Relaxed structures: R-3m B6As(0001) on F-43m SiC(111)B

1 cell of B6As(0001) on 4 of SiC(111)B, with [1-210] along [10-1]; the film is strained by +0.4% and +0.4% in the plane and −0.1% along its normal. The learned potential PET-MAD placed the film on the substrate, for up to three pairs of terminations. DFT then relaxed up to 6 Å on each side of the interface, with the rest of the substrate held and the rest of the film rigid, and the same atoms of each slab alone.

The interface (10 As, 60 B, 36 C and 36 Si atoms), relaxed in r2SCAN+rVV10:
142
Lattice="6.1523 0 0 -3.0762 5.3281 0 0 0 56" pbc="T T F"
C 3.077 1.777 7.288
Si 0.002 3.551 7.93
Si 1.597 0.923 8.179
Si 4.556 0.923 8.18
Si 3.076 3.485 8.177
C 0 1.791 8.637
C -1.524 4.432 8.632
C 1.525 4.432 8.635
C 3.077 1.776 8.992
Si 0 1.783 10.611
Si -1.533 4.436 10.608
Si 1.532 4.436 10.61
Si 3.076 1.774 10.768
C 6.152 0 11.215
C -1.523 2.673 11.263
C 1.521 2.672 11.262
C -0.001 5.307 11.262
Si 0 0 13.15
Si 3.076 0 13.15
Si -1.538 2.664 13.15
Si 1.538 2.664 13.15
C 1.538 0.888 13.778
C 4.614 0.888 13.778
C 0 3.552 13.778
C 3.076 3.552 13.778
Si 1.538 0.888 15.662
Si 4.614 0.888 15.662
Si 0 3.552 15.662
Si 3.076 3.552 15.662
C 0 1.776 16.289
C 3.076 1.776 16.289
C -1.538 4.44 16.289
C 1.538 4.44 16.289
Si 0 1.776 18.173
Si 3.076 1.776 18.173
Si -1.538 4.44 18.173
Si 1.538 4.44 18.173
C 0 0 18.801
C 3.076 0 18.801
C -1.538 2.664 18.801
C 1.538 2.664 18.801
Si 0 0 20.685
Si 3.076 0 20.685
Si -1.538 2.664 20.685
Si 1.538 2.664 20.685
C 1.538 0.888 21.313
C 4.614 0.888 21.313
C 0 3.552 21.313
C 3.076 3.552 21.313
Si 1.538 0.888 23.197
Si 4.614 0.888 23.197
Si 0 3.552 23.197
Si 3.076 3.552 23.197
C -0.001 1.77 23.83
C 3.076 1.776 23.799
C -1.544 4.443 23.831
C 1.544 4.444 23.83
Si -0.001 1.76 25.721
Si 3.075 1.777 25.674
Si -1.555 4.451 25.722
Si 1.551 4.45 25.722
C 3.074 0.006 26.306
C 1.542 2.663 26.302
C 4.607 2.663 26.302
C 6.149 0.002 26.436
Si 3.072 0.092 28.166
Si 1.612 2.625 28.161
Si 4.538 2.627 28.162
Si 6.147 0.006 28.412
C 1.558 0.909 28.936
C 4.584 0.91 28.938
C 3.074 3.529 28.934
B 2.163 1.264 30.397
B 3.977 1.262 30.399
B 3.071 2.833 30.396
As -0.008 3.565 30.798
B 3.067 0.143 31.434
B 1.646 2.613 31.429
B 4.495 2.609 31.431
B 1.668 0.984 32.074
B 4.466 0.979 32.076
B 3.072 3.404 32.072
As -0.008 0.013 32.545
B 3.064 0.687 33.149
B 2.114 2.346 33.147
B 4.026 2.339 33.148
B -0.957 3.01 34.291
B 0.949 3.027 34.291
B -0.018 4.667 34.293
As -0.009 0.016 34.935
B 0.013 1.979 35.366
B -1.401 4.342 35.367
B 1.36 4.381 35.37
B -1.376 2.753 36.037
B 1.379 2.79 36.036
B -0.033 5.158 36.036
As 3.067 1.791 36.481
B -0.003 2.47 37.112
B -0.963 4.109 37.113
B 0.935 4.121 37.112
B -0.014 1.112 38.246
B -2.132 4.801 38.246
B 2.117 4.788 38.246
As 3.067 1.793 38.876
B 1.36 0.829 39.325
B 4.752 0.79 39.321
B 3.089 3.755 39.32
B -0.033 1.605 39.99
B 1.7 4.529 39.991
B -1.697 4.566 39.99
As -0.009 3.567 40.436
B 0.935 0.569 41.066
B 5.19 0.557 41.067
B 3.073 4.246 41.066
B 2.117 1.236 42.2
B 4.021 1.249 42.201
B 3.062 2.888 42.201
As -0.01 3.569 42.83
B 3.089 0.203 43.275
B 1.675 2.566 43.276
B 4.436 2.605 43.279
B 1.7 0.977 43.946
B 4.455 1.014 43.945
B 3.044 3.381 43.944
As -0.008 0.014 44.342
B 3.076 0.687 45.016
B 2.108 2.334 45.018
B 4.018 2.349 45.017
B -0.969 3.017 46.161
B 0.949 3.012 46.165
B -0.003 4.672 46.162
As -0.01 0.017 46.732
B -0.012 1.929 47.221
B -1.428 4.391 47.217
B 1.414 4.386 47.224
B -1.493 2.716 47.874
B 1.473 2.712 47.879
B -0.008 5.28 47.875
As 3.068 1.79 48.723
B -0.012 2.643 48.764
B -0.817 4.036 48.764
B 0.793 4.035 48.769

The strained slab of R-3m B6As(0001) alone (10 As and 60 B atoms), relaxed in r2SCAN+rVV10:
70
Lattice="6.1523 0 0 -3.0762 5.3281 0 0 0 32" pbc="T T F"
B 2.277 1.328 6.871
B 3.861 1.326 6.871
B 3.071 2.698 6.87
As -0.006 3.56 6.954
B 3.067 0.083 7.773
B 1.598 2.638 7.773
B 4.545 2.632 7.772
B 1.649 0.968 8.429
B 4.487 0.962 8.429
B 3.073 3.423 8.428
As 6.146 0.008 8.916
B 3.066 0.686 9.488
B 2.121 2.337 9.487
B 4.023 2.33 9.487
B -0.953 3.004 10.632
B 0.95 3.021 10.633
B -0.016 4.658 10.633
As 6.145 0.009 11.292
B 0.015 1.972 11.71
B -1.398 4.335 11.711
B 1.362 4.374 11.714
B -1.373 2.746 12.381
B 1.382 2.782 12.38
B -0.03 5.15 12.38
As 3.07 1.783 12.825
B 0 2.463 13.456
B -0.96 4.102 13.457
B 0.938 4.114 13.456
B -0.011 1.105 14.591
B -2.129 4.794 14.591
B 2.12 4.781 14.59
As 3.069 1.786 15.22
B 1.362 0.822 15.669
B 4.754 0.783 15.666
B 3.092 3.748 15.664
B -0.03 1.598 16.334
B 1.703 4.522 16.335
B -1.694 4.558 16.334
As -0.006 3.559 16.78
B 5.192 0.55 17.412
B 0.938 0.562 17.41
B 3.076 4.239 17.41
B 2.12 1.229 18.544
B 4.023 1.242 18.545
B 3.065 2.881 18.545
As -0.007 3.562 19.174
B 3.092 0.195 19.619
B 1.678 2.559 19.62
B 4.438 2.598 19.623
B 1.703 0.97 20.29
B 4.458 1.006 20.289
B 3.046 3.374 20.288
As 6.147 0.007 20.686
B 3.079 0.679 21.36
B 2.11 2.327 21.362
B 4.021 2.342 21.361
B -0.966 3.01 22.505
B 0.952 3.005 22.509
B 0 4.665 22.506
As 6.145 0.01 23.076
B -0.009 1.921 23.565
B -1.426 4.383 23.561
B 1.417 4.379 23.568
B -1.49 2.708 24.218
B 1.476 2.705 24.223
B -0.005 5.273 24.219
As 3.071 1.783 25.067
B -0.01 2.636 25.108
B -0.814 4.029 25.108
B 0.795 4.028 25.113

The interface (10 As, 60 B, 36 C and 36 Si atoms), relaxed in r2SCAN+rVV10:
142
Lattice="6.1523 0 0 -3.0762 5.3281 0 0 0 53.76" pbc="T T F"
Si 0.001 0.042 6.729
Si -1.5 2.639 6.728
Si 1.499 2.637 6.727
C 1.515 0.898 7.011
C 4.641 0.9 7.014
C 0.001 3.517 7.013
C 3.075 3.548 6.97
Si 1.546 0.883 8.893
Si 4.609 0.883 8.895
Si 0 3.559 8.893
Si 3.076 3.551 8.979
C 0.001 1.776 9.549
C 3.077 1.772 9.53
C -1.536 4.441 9.53
C 1.535 4.441 9.53
Si 0 1.776 11.428
Si 3.076 1.776 11.428
Si -1.538 4.44 11.428
Si 1.538 4.44 11.428
C 0 0 12.056
C 3.076 0 12.056
C -1.538 2.664 12.056
C 1.538 2.664 12.056
Si 0 0 13.939
Si 3.076 0 13.939
Si -1.538 2.664 13.939
Si 1.538 2.664 13.939
C 1.538 0.888 14.567
C 4.614 0.888 14.567
C 0 3.552 14.567
C 3.076 3.552 14.567
Si 1.538 0.888 16.451
Si 4.614 0.888 16.451
Si 0 3.552 16.451
Si 3.076 3.552 16.451
C 0 1.776 17.079
C 3.076 1.776 17.079
C -1.538 4.44 17.079
C 1.538 4.44 17.079
Si 0 1.776 18.963
Si 3.076 1.776 18.963
Si -1.538 4.44 18.963
Si 1.538 4.44 18.963
C 0 0 19.591
C 3.076 0 19.591
C -1.538 2.664 19.591
C 1.538 2.664 19.591
Si 0 0 21.474
Si 3.076 0 21.474
Si -1.538 2.664 21.474
Si 1.538 2.664 21.474
C 1.538 0.888 22.102
C 4.614 0.888 22.102
C 0 3.552 22.102
C 3.076 3.552 22.102
Si 1.536 0.889 23.985
Si 4.615 0.894 23.968
Si -0.005 3.548 23.968
Si 3.08 3.55 23.967
C 1.538 4.44 24.549
C -0.002 1.777 24.634
C 3.076 1.776 24.632
C -1.538 4.44 24.633
Si 1.536 4.44 26.359
Si -0.054 1.806 26.487
Si 3.129 1.807 26.485
Si -1.538 4.379 26.486
C 3.077 0 27.194
C -1.539 2.664 27.193
C 1.536 2.667 27.194
C 3.073 5.327 27.194
Si 1.545 0.886 28.243
B 1.536 3.417 28.665
B 0.646 4.956 28.669
B 2.424 4.951 28.665
As 4.614 2.664 29.166
B 4.617 0.731 29.719
B 0.135 3.632 29.719
B 2.938 3.629 29.716
B 1.534 2.829 30.386
B 0.143 5.249 30.389
B 2.935 5.243 30.385
As 1.537 0.888 30.861
B 4.618 0.22 31.453
B 0.576 3.89 31.453
B 2.499 3.88 31.45
B 4.627 1.566 32.611
B -0.592 3.219 32.611
B 3.663 3.203 32.608
As 1.54 0.887 33.298
B 3.251 1.849 33.691
B -0.147 1.884 33.696
B -1.561 4.255 33.693
B 4.636 1.071 34.362
B 3.227 3.439 34.363
B -0.171 3.478 34.361
As 1.539 4.438 34.807
B -0.585 2.121 35.438
B 3.668 2.108 35.438
B -1.544 3.759 35.439
B 0.584 1.431 36.572
B 2.487 1.439 36.572
B -1.529 5.118 36.572
As 1.541 4.44 37.202
B 0.175 0.073 37.646
B 1.515 2.479 37.647
B 2.929 0.108 37.65
B 0.151 1.663 38.317
B 2.905 1.702 38.316
B -1.516 4.623 38.316
As -1.537 2.662 38.761
B 0.592 0.332 39.392
B 2.491 0.345 39.392
B 1.532 1.983 39.393
B 1.547 3.342 40.526
B 0.584 4.984 40.526
B 2.487 4.991 40.526
As -1.535 2.664 41.156
B 4.591 0.703 41.601
B 0.175 3.625 41.6
B 2.929 3.66 41.605
B 1.56 2.847 42.27
B 0.151 5.215 42.271
B 2.905 5.254 42.27
As 1.539 0.885 42.667
B 4.606 0.212 43.343
B 0.587 3.878 43.342
B 2.498 3.894 43.343
B 4.614 1.555 44.491
B -0.577 3.209 44.488
B 3.659 3.218 44.487
As 1.541 0.888 45.058
B -0.116 1.839 45.55
B 3.195 1.846 45.547
B -1.533 4.303 45.543
B 4.616 0.951 46.204
B -0.053 3.518 46.2
B 3.136 3.521 46.199
As 1.539 4.437 47.048
B -0.731 2.202 47.094
B 3.814 2.203 47.09
B -1.534 3.596 47.089
